Relaxed structures from a DFT study of interstitial Li at the threading screw (c-type) dislocation in GaN (P63mc)

They can include metastable forms and reference structures, such as a clean host or a free molecule. Learned potentials proposed many of the starting structures, and made any amorphous part.

The defect in the dipole's cell (Ga336LiN336, net moment 1 μB), relaxed in r2SCAN:
673
Lattice="17.5781 -19.2567 2.5678 20.6375 19.2567 -2.5087 0 0 10.3674" pbc="T T T"
N 16.971 10.519 -1.358
N 15.388 13.277 -1.428
N 20.148 10.538 -1.253
N 23.315 10.564 -1.299
N 24.893 13.338 -1.287
N 18.564 13.286 -1.215
N 21.726 13.319 -1.167
N 20.123 16.074 -0.963
N 23.291 16.095 -0.993
Ga 13.75 8.685 -0.934
Ga 26.508 8.756 -0.862
Ga 15.349 11.433 -0.826
Ga 15.345 5.94 -0.667
Ga 24.917 5.994 -0.656
Ga 16.943 8.689 -0.697
Ga 23.327 8.729 -0.658
Ga 24.919 11.488 -0.722
Ga 20.139 8.706 -0.602
Ga 18.543 11.438 -0.636
Ga 21.731 11.465 -0.6
Ga 16.951 14.172 -0.614
Ga 18.544 5.955 -0.513
Ga 21.735 5.972 -0.508
Ga 20.13 14.202 -0.475
Ga 23.319 14.225 -0.51
Ga 16.957 3.209 -0.33
Ga 20.149 3.22 -0.278
Ga 23.332 3.24 -0.338
Ga 18.521 16.942 -0.27
N 4.24 3.237 -0.246
Ga 21.703 16.963 -0.232
Ga 12.196 0.463 0.021
Ga 15.387 0.468 -0.008
Ga 18.574 0.47 0.003
Ga 21.748 0.481 0.01
Ga 24.901 0.51 -0.021
N 7.488 3.224 0.059
N 9.258 0.39 0.236
Ga 2.625 2.287 0.238
N 32.856 3.263 0.156
Ga 23.387 -2.266 0.368
Ga 5.82 2.284 0.356
Ga 34.473 2.265 0.433
Ga 13.827 -2.276 0.488
N 9.047 5.937 0.496
N 31.241 5.984 0.546
Ga 26.564 -2.253 0.58
Ga 31.273 2.228 0.695
N 10.616 8.683 0.681
Ga 24.979 -5.028 0.763
N 8.944 -3.133 0.785
N 10.735 3.206 0.804
N 29.611 3.223 0.753
N 29.658 8.745 0.774
N 7.427 -5.909 0.932
Ga 12.245 -5.009 0.922
Ga 10.633 -2.235 0.945
Ga 9.045 2.382 0.871
Ga 7.388 5.025 0.872
Ga 32.887 5.055 0.943
N 12.22 5.931 0.962
N 28.072 5.976 0.987
N 13.792 8.676 1.022
Ga 28.144 -5.039 1.146
N 31.403 -3.198 1.074
Ga 8.981 7.765 1.141
N 26.485 8.74 1.093
N 15.394 11.408 1.126
Ga 10.65 -7.749 1.166
N 24.899 11.501 1.232
N 5.81 -3.156 1.32
N 15.373 5.907 1.289
N 24.911 5.953 1.299
N 16.968 8.668 1.257
N 23.318 8.718 1.296
N 18.567 11.427 1.317
N 17.007 14.144 1.339
Ga 29.74 -7.808 1.419
Ga 9.061 -4.971 1.376
Ga 29.719 -2.285 1.431
N 13.8 3.129 1.433
N 26.519 3.164 1.37
Ga 10.58 5.015 1.385
Ga 29.72 5.035 1.394
N 18.556 5.922 1.441
N 21.737 5.939 1.447
N 20.146 8.689 1.351
N 21.73 11.473 1.353
N 23.309 14.254 1.444
Ga 7.473 -7.752 1.517
N 34.557 -3.216 1.458
Ga 12.162 7.772 1.523
N 20.144 14.224 1.479
Ga 31.332 -5.06 1.638
N 16.976 3.159 1.627
N 23.343 3.178 1.619
Ga 28.115 7.817 1.584
Ga 13.756 10.514 1.622
N 7.158 -0.366 1.667
N 28.235 0.339 1.666
N 20.16 3.173 1.678
Ga 26.522 10.575 1.734
N 18.553 16.976 1.689
N 21.715 17.002 1.722
Ga 5.872 -5.021 1.792
N 4.159 -0.387 1.808
Ga 26.538 5.049 1.845
Ga 15.348 7.768 1.826
Ga 15.373 13.223 1.8
Ga 7.394 -2.246 1.894
N 32.946 -0.45 1.868
N 1.023 -0.41 1.851
N 36.082 -0.422 1.899
N 15.415 0.392 1.948
N 24.973 0.408 1.941
Ga 28.167 2.284 1.87
Ga 13.752 5.019 1.86
Ga 24.934 7.809 1.865
Ga 16.955 10.506 1.873
Ga 23.337 10.556 1.931
Ga 24.928 13.323 1.942
N 29.501 -0.374 1.994
N 12.25 0.287 1.976
N 18.592 0.416 1.959
N 21.778 0.422 1.967
Ga 18.549 7.778 1.989
Ga 21.745 7.794 2.004
Ga 20.151 10.525 1.981
Ga 18.567 13.24 2.02
Ga 32.939 -2.371 2.079
Ga 12.229 2.216 2.052
Ga 16.953 5.034 2.091
Ga 23.345 5.054 2.093
Ga 21.739 13.295 2.062
Ga 4.245 -2.276 2.189
N 2.61 2.352 2.195
Ga 20.151 5.044 2.162
Ga 23.321 16.057 2.235
N 15.396 -16.023 2.333
N 18.603 -16.022 2.262
N 17.019 -2.335 2.28
N 20.21 -2.327 2.258
N 23.409 -2.329 2.327
Ga 8.802 0.345 2.312
Ga 15.383 2.285 2.314
Ga 24.955 2.308 2.285
N 5.797 2.381 2.306
Ga 20.136 16.03 2.264
N 13.838 -2.358 2.439
Ga 18.569 2.297 2.394
Ga 21.76 2.305 2.395
N 34.44 2.338 2.397
N 16.999 -13.285 2.527
N 20.206 -13.287 2.52
N 18.616 -5.068 2.487
N 21.809 -5.067 2.526
N 18.607 -10.546 2.619
N 17.015 -7.804 2.643
N 20.212 -7.808 2.619
N 15.421 -5.073 2.594
N 26.632 -2.373 2.557
Ga 31.341 0.394 2.577
Ga 2.597 0.462 2.591
Ga 5.712 0.476 2.588
N 13.804 -13.262 2.712
N 23.418 -13.299 2.691
N 21.811 -10.552 2.685
N 15.411 -10.535 2.712
N 23.408 -7.813 2.747
N 25 -5.07 2.718
Ga 17.008 -0.452 2.7
Ga 26.561 -0.454 2.711
Ga 20.186 -0.446 2.699
Ga 23.372 -0.438 2.721
Ga 34.507 0.436 2.663
Ga 37.658 0.45 2.662
Ga 17.012 -16.974 2.815
N 13.816 -7.803 2.816
Ga 13.846 -0.457 2.755
N 8.96 2.271 2.829
N 31.234 2.286 2.775
N 7.417 5.056 2.825
N 25.008 -10.57 2.908
N 12.233 -5.082 2.874
N 10.678 -2.417 2.905
N 32.842 5.066 2.891
N 12.204 -10.52 2.95
N 26.588 -7.838 3.015
Ga 18.618 -3.198 2.979
Ga 21.801 -3.194 3.006
Ga 4.194 3.211 2.981
Ga 18.603 -14.221 3.075
N 10.611 -7.758 3.123
N 28.169 -5.149 3.1
Ga 15.446 -3.204 3.073
Ga 10.715 -0.531 3.11
N 9.027 7.757 3.099
Ga 15.419 -14.222 3.164
Ga 21.787 -14.225 3.152
Ga 20.198 -11.468 3.248
Ga 17.03 -5.953 3.213
Ga 20.207 -5.952 3.182
Ga 24.986 -3.185 3.165
Ga 17.017 -11.466 3.259
Ga 18.614 -8.71 3.266
Ga 21.793 -8.713 3.321
Ga 23.382 -5.954 3.299
N 9.009 -4.982 3.337
N 29.858 -2.663 3.349
Ga 7.372 3.176 3.273
Ga 32.835 3.172 3.302
N 10.625 4.965 3.347
Ga 23.377 -11.479 3.401
Ga 13.835 -11.445 3.429
Ga 15.435 -8.704 3.363
N 29.782 -7.834 3.374
Ga 13.855 -5.962 3.399
Ga 12.302 -3.232 3.374
N 29.653 5.006 3.355
Ga 24.963 -8.734 3.527
N 7.433 -7.744 3.474
N 12.203 7.742 3.481
N 28.074 7.799 3.538
Ga 12.241 -8.687 3.599
Ga 26.53 -5.999 3.583
N 31.414 -5.141 3.586
Ga 28.128 -3.331 3.648
N 13.79 10.513 3.579
Ga 10.653 -11.447 3.73
Ga 10.655 -5.921 3.744
N 5.843 -4.974 3.75
Ga 8.976 5.917 3.722
N 26.489 10.571 3.688
Ga 28.144 -8.736 3.849
N 28.006 2.242 3.838
N 13.797 4.979 3.818
N 26.474 5.034 3.799
Ga 31.287 5.956 3.773
N 15.379 7.753 3.782
N 24.902 7.8 3.819
N 16.969 10.522 3.827
N 15.38 13.284 3.755
Ga 9.063 -8.68 3.929
N 7.426 -2.166 3.853
Ga 29.57 -0.897 3.925
N 18.558 7.771 3.942
Ga 10.57 8.686 3.909
N 20.145 10.541 3.933
N 23.316 10.56 3.885
N 24.894 13.333 3.897
Ga 29.742 -6.004 3.993
Ga 9.077 -3.156 3.99
N 33.054 -2.474 4.006
N 12.241 2.175 3.996
Ga 10.562 3.133 3.997
Ga 29.7 3.162 3.985
N 16.97 5.006 4.045
N 23.315 5.035 4.046
N 21.732 7.788 3.956
Ga 29.701 8.733 4
N 18.551 13.298 3.975
N 21.723 13.32 4.017
N 4.251 -2.229 4.145
N 20.146 5.022 4.114
Ga 7.476 -5.92 4.16
N 24.891 2.278 4.236
Ga 12.153 5.923 4.19
Ga 28.114 5.969 4.196
N 20.11 16.081 4.22
N 23.286 16.095 4.191
Ga 31.366 -3.347 4.323
N 15.386 2.245 4.268
N 18.564 2.263 4.348
N 21.737 2.273 4.348
Ga 13.75 8.686 4.25
Ga 26.521 8.734 4.318
N 31.33 -0.234 4.398
Ga 15.346 11.438 4.357
Ga 5.893 -3.17 4.545
N 2.638 0.503 4.545
N 5.842 0.536 4.52
Ga 15.346 5.941 4.516
Ga 24.93 5.983 4.526
Ga 16.943 8.691 4.487
Ga 23.332 8.724 4.525
Ga 24.923 11.48 4.46
N 34.51 0.478 4.616
N 37.672 0.491 4.619
Ga 26.526 3.245 4.59
Ga 20.139 8.707 4.582
Ga 18.538 11.445 4.551
Ga 21.732 11.466 4.584
Ga 16.931 14.187 4.584
Ga 34.582 -3.343 4.711
N 13.777 -0.505 4.711
N 16.98 -0.489 4.654
N 20.161 -0.483 4.653
N 23.315 -0.483 4.674
N 26.386 -0.5 4.671
Ga 13.744 3.195 4.656
Ga 18.545 5.956 4.67
Ga 21.739 5.972 4.676
Ga 20.125 14.207 4.709
Ga 23.318 14.223 4.674
N 16.996 -16.916 4.774
Ga 23.337 3.238 4.844
N 18.601 -3.225 4.933
Ga 33.081 -0.745 4.886
Ga 7.5 -0.401 4.906
Ga 28.005 0.493 4.856
N 4.238 3.239 4.939
Ga 16.957 3.209 4.853
Ga 20.15 3.221 4.905
Ga 18.504 16.946 4.917
N 18.598 -14.175 5.03
N 15.394 -3.226 5.029
N 21.804 -3.226 4.963
Ga 4.252 -0.447 5.042
Ga 21.696 16.963 4.953
N 15.4 -14.183 5.12
N 21.794 -14.169 5.106
N 20.211 -5.965 5.136
N 25.008 -3.231 5.126
Ga 1.054 -0.463 5.081
Ga 36.099 -0.485 5.132
N 10.46 -0.402 5.091
N 17.003 -11.441 5.213
N 20.204 -11.44 5.201
N 18.608 -8.702 5.219
N 17.006 -5.961 5.166
Ga 12.196 0.462 5.205
Ga 15.386 0.467 5.176
Ga 18.571 0.47 5.187
Ga 21.741 0.481 5.194
Ga 24.883 0.51 5.165
N 7.487 3.226 5.244
N 15.405 -8.696 5.316
N 21.811 -8.709 5.275
N 23.414 -5.972 5.255
N 12.166 -3.198 5.337
N 32.787 3.306 5.293
N 23.405 -11.456 5.355
N 13.802 -11.435 5.382
N 13.796 -5.953 5.355
N 9.258 0.39 5.42
Ga 2.621 2.288 5.422
Ga 18.593 -16.051 5.491
N 25.008 -8.732 5.484
N 26.605 -5.983 5.542
Ga 17.01 -2.281 5.51
Ga 20.197 -2.278 5.486
Ga 5.819 2.286 5.54
Ga 15.406 -16.063 5.568
N 12.199 -8.689 5.555
N 28.217 -3.216 5.617
Ga 23.381 -2.268 5.553
Ga 34.407 2.28 5.612
Ga 20.189 -13.297 5.749
N 10.608 -11.454 5.687
N 10.589 -5.923 5.703
Ga 18.613 -5.031 5.717
Ga 13.826 -2.278 5.671
N 9.048 5.942 5.681
N 31.222 6.008 5.734
Ga 17.008 -13.3 5.756
Ga 18.606 -10.542 5.849
N 28.193 -8.743 5.807
Ga 20.204 -7.787 5.849
Ga 15.428 -5.03 5.825
Ga 21.798 -5.031 5.756
Ga 26.552 -2.248 5.762
Ga 13.832 -13.295 5.927
Ga 23.372 -13.307 5.919
Ga 15.426 -10.537 5.94
Ga 21.79 -10.546 5.915
N 9.02 -8.687 5.885
Ga 17.021 -7.784 5.873
Ga 24.975 -5.029 5.948
N 29.52 3.321 5.943
N 10.618 8.695 5.865
Ga 13.834 -7.779 6.047
Ga 23.387 -7.793 5.976
N 29.783 -5.977 5.953
N 8.943 -3.137 5.969
N 10.735 3.208 5.988
N 29.649 8.757 5.957
Ga 24.974 -10.565 6.138
N 7.428 -5.916 6.116
Ga 12.243 -5.013 6.106
Ga 10.632 -2.237 6.129
Ga 9.045 2.383 6.055
Ga 7.389 5.028 6.056
Ga 32.9 5.117 6.107
N 12.22 5.936 6.146
N 28.021 6.023 6.149
Ga 12.238 -10.531 6.176
Ga 26.561 -7.803 6.248
Ga 31.052 0.327 6.151
N 13.792 8.687 6.206
Ga 10.649 -7.757 6.349
Ga 28.137 -5.035 6.34
N 31.347 -3.188 6.262
Ga 31.26 2.688 6.341
Ga 8.984 7.772 6.325
N 26.469 8.758 6.272
N 15.389 11.434 6.31
N 16.964 8.679 6.441
N 24.892 11.508 6.414
N 5.808 -3.158 6.504
N 26.488 3.189 6.546
N 15.372 5.912 6.473
N 24.896 5.964 6.48
N 20.139 8.699 6.535
N 23.31 8.724 6.478
N 18.554 11.453 6.502
N 21.724 11.479 6.536
N 16.977 14.214 6.533
Ga 29.737 -7.809 6.603
Ga 9.06 -4.974 6.56
N 13.8 3.131 6.617
Ga 10.58 5.018 6.569
Ga 29.659 5.137 6.593
N 18.553 5.927 6.625
N 21.73 5.945 6.63
N 23.304 14.257 6.627
Ga 7.475 -7.76 6.701
N 34.511 -3.191 6.667
Ga 29.679 -2.302 6.683
Ga 12.163 7.778 6.707
N 20.138 14.233 6.661
Ga 31.323 -5.058 6.816
N 28.199 0.381 6.817
N 16.975 3.161 6.81
N 23.335 3.184 6.801
Ga 28.095 7.848 6.768
Ga 13.756 10.527 6.806
N 7.156 -0.367 6.851
N 32.811 -0.402 6.885
N 20.157 3.175 6.861
Ga 26.514 10.586 6.917
N 18.554 16.993 6.866
N 21.71 17.002 6.907
Ga 5.872 -5.025 6.976
N 1.007 -0.408 7.036
N 4.154 -0.388 6.992
Ga 13.751 5.022 7.044
Ga 26.518 5.069 7.034
Ga 15.347 7.774 7.01
Ga 24.925 7.818 7.049
Ga 15.364 13.253 6.989
Ga 7.392 -2.248 7.078
N 36.04 -0.411 7.089
N 29.486 -0.297 7.085
N 15.415 0.393 7.131
N 18.592 0.417 7.143
N 24.979 0.418 7.129
Ga 28.125 2.329 7.078
Ga 16.949 10.519 7.057
Ga 23.331 10.562 7.115
Ga 24.924 13.327 7.125
N 12.25 0.288 7.16
N 21.778 0.424 7.151
Ga 12.229 2.218 7.235
Ga 18.545 7.784 7.173
Ga 21.739 7.801 7.187
Ga 20.141 10.539 7.163
Ga 18.545 13.276 7.201
Ga 21.732 13.3 7.246
Ga 32.874 -2.296 7.271
Ga 16.951 5.036 7.275
Ga 20.147 5.047 7.345
Ga 23.337 5.059 7.276
N 18.594 -16.024 7.447
Ga 4.242 -2.277 7.373
N 20.213 -2.326 7.442
N 2.605 2.352 7.378
Ga 20.126 16.037 7.448
Ga 23.318 16.059 7.418
N 15.366 -16.032 7.53
N 17.02 -2.334 7.464
N 23.417 -2.324 7.512
Ga 8.8 0.345 7.496
Ga 15.383 2.286 7.498
Ga 24.944 2.319 7.471
N 5.795 2.38 7.489
N 13.838 -2.357 7.623
Ga 18.568 2.298 7.578
Ga 21.756 2.308 7.579
N 34.386 2.357 7.58
N 16.996 -13.286 7.711
N 20.206 -13.286 7.703
N 18.618 -5.066 7.671
N 21.815 -5.065 7.711
N 26.651 -2.339 7.742
N 18.608 -10.546 7.802
N 17.017 -7.802 7.825
N 20.214 -7.806 7.802
N 15.422 -5.072 7.777
Ga 34.444 0.431 7.832
Ga 2.589 0.461 7.775
Ga 5.708 0.474 7.771
N 23.42 -13.294 7.876
N 13.811 -13.244 7.881
N 15.414 -10.53 7.892
N 21.813 -10.549 7.869
N 23.414 -7.806 7.931
N 25.013 -5.055 7.903
Ga 13.846 -0.456 7.938
Ga 17.009 -0.451 7.883
Ga 20.188 -0.445 7.883
Ga 23.376 -0.433 7.904
Ga 26.572 -0.433 7.914
Ga 37.638 0.452 7.851
Ga 16.997 -16.974 7.999
N 13.816 -7.801 8
N 8.959 2.271 8.012
N 7.417 5.056 8.009
N 25.014 -10.558 8.093
N 12.203 -10.513 8.132
N 12.233 -5.081 8.058
N 10.678 -2.416 8.088
N 32.877 5.189 8.062
N 26.604 -7.804 8.203
Ga 18.62 -3.197 8.162
Ga 21.807 -3.191 8.19
N 31.2 2.717 8.201
Ga 4.192 3.21 8.164
Ga 15.414 -14.22 8.346
Ga 18.602 -14.221 8.258
Ga 21.787 -14.222 8.336
N 10.609 -7.754 8.306
N 28.21 -5.048 8.299
Ga 15.447 -3.203 8.256
Ga 25.007 -3.171 8.348
Ga 10.715 -0.53 8.293
Li 31.929 0.984 8.338
N 9.029 7.758 8.282
Ga 17.017 -11.465 8.442
Ga 20.2 -11.466 8.431
Ga 18.616 -8.709 8.449
Ga 17.032 -5.951 8.396
Ga 20.212 -5.95 8.365
Ga 15.437 -8.7 8.545
Ga 21.797 -8.709 8.505
Ga 23.393 -5.946 8.483
N 9.008 -4.98 8.52
Ga 7.371 3.176 8.456
N 10.625 4.965 8.53
N 29.596 5.147 8.542
Ga 23.382 -11.472 8.585
Ga 13.84 -11.428 8.61
N 29.786 -7.806 8.56
Ga 13.856 -5.96 8.582
Ga 12.303 -3.23 8.557
N 29.938 -2.393 8.632
Ga 32.917 3.359 8.593
Ga 24.975 -8.717 8.71
N 7.428 -7.738 8.658
N 12.204 7.742 8.664
N 28.053 7.846 8.723
Ga 12.241 -8.68 8.782
Ga 26.564 -5.951 8.763
N 31.414 -5.079 8.768
N 13.793 10.512 8.761
Ga 10.648 -11.424 8.917
Ga 10.655 -5.917 8.927
N 5.84 -4.972 8.933
Ga 28.213 -3.204 8.86
Ga 8.976 5.917 8.905
N 26.482 10.588 8.872
Ga 28.151 -8.721 9.033
N 7.425 -2.166 9.036
N 27.983 2.303 9.012
N 13.797 4.98 9.001
N 26.46 5.062 8.989
Ga 31.281 6.001 8.956
N 15.379 7.753 8.965
N 24.895 7.811 9.003
Ga 9.06 -8.67 9.113
Ga 29.895 -0.488 9.121
N 18.557 7.769 9.125
N 21.73 7.788 9.139
Ga 10.571 8.687 9.092
Ga 29.753 -5.971 9.179
Ga 9.077 -3.155 9.173
N 33 -2.242 9.222
N 12.241 2.176 9.179
Ga 10.562 3.133 9.181
Ga 29.624 3.315 9.178
N 16.97 5.006 9.229
N 23.309 5.037 9.229
Ga 29.696 8.752 9.185
Ga 7.475 -5.916 9.344
N 4.25 -2.229 9.328
N 20.144 5.022 9.298
N 24.885 2.284 9.423
Ga 12.153 5.923 9.373
Ga 28.082 6.028 9.4
Ga 31.394 -3.282 9.51
N 15.385 2.245 9.451
N 18.564 2.263 9.532
N 21.735 2.273 9.532
Ga 5.891 -3.169 9.729
N 2.638 0.502 9.727
N 5.842 0.535 9.703
N 16.981 -0.488 9.838
N 20.165 -0.482 9.837
N 34.492 0.488 9.802
N 37.669 0.494 9.802
Ga 13.744 3.195 9.839
Ga 26.511 3.262 9.777
Ga 34.526 -3.235 9.875
N 13.777 -0.504 9.894
N 23.327 -0.48 9.856
N 26.425 -0.486 9.871
N 16.984 -16.915 9.956
N 31.333 0.486 10.027
N 18.604 -3.222 10.117
N 21.808 -3.224 10.146
Ga 7.501 -0.4 10.089
Ga 28.065 0.487 10.05
N 18.598 -14.175 10.213
N 15.395 -3.224 10.212
Ga 4.251 -0.448 10.225
N 15.399 -14.175 10.302
N 21.794 -14.169 10.289
N 17.01 -5.956 10.349
N 20.213 -5.963 10.319
N 25.017 -3.226 10.308
Ga 1.05 -0.462 10.263
Ga 32.896 -0.503 10.275
Ga 36.08 -0.479 10.306
N 10.461 -0.401 10.273
N 17.006 -11.437 10.396
N 20.206 -11.44 10.384
N 18.61 -8.7 10.402
N 23.418 -5.97 10.439
N 23.406 -11.456 10.538
N 15.412 -8.682 10.499
N 21.813 -8.708 10.459
N 13.798 -5.947 10.538
N 12.167 -3.195 10.52
N 13.818 -11.394 10.563
Ga 15.396 -16.061 10.742
Ga 18.588 -16.052 10.674
N 12.201 -8.674 10.738
N 25.011 -8.729 10.666
N 26.613 -5.977 10.72
Ga 17.012 -2.279 10.693
Ga 20.2 -2.277 10.669
N 28.242 -3.206 10.803
Ga 17.012 -13.299 10.939
Ga 20.19 -13.297 10.932
N 10.607 -11.415 10.872
N 10.59 -5.916 10.886
Ga 18.616 -5.028 10.901
Ga 21.8 -5.03 10.939
Ga 18.609 -10.541 11.032
N 28.197 -8.741 10.99
Ga 20.207 -7.786 11.032
Ga 15.43 -5.027 11.008
Ga 23.372 -13.308 11.102
Ga 13.865 -13.236 11.125
Ga 15.439 -10.516 11.127
Ga 21.791 -10.546 11.098
N 9.018 -8.671 11.068
Ga 17.027 -7.776 11.057
N 29.796 -5.974 11.135
Ga 13.838 -7.771 11.231
Ga 23.389 -7.793 11.159
Ga 24.975 -10.564 11.32
Ga 12.243 -10.512 11.362
Ga 26.563 -7.802 11.427
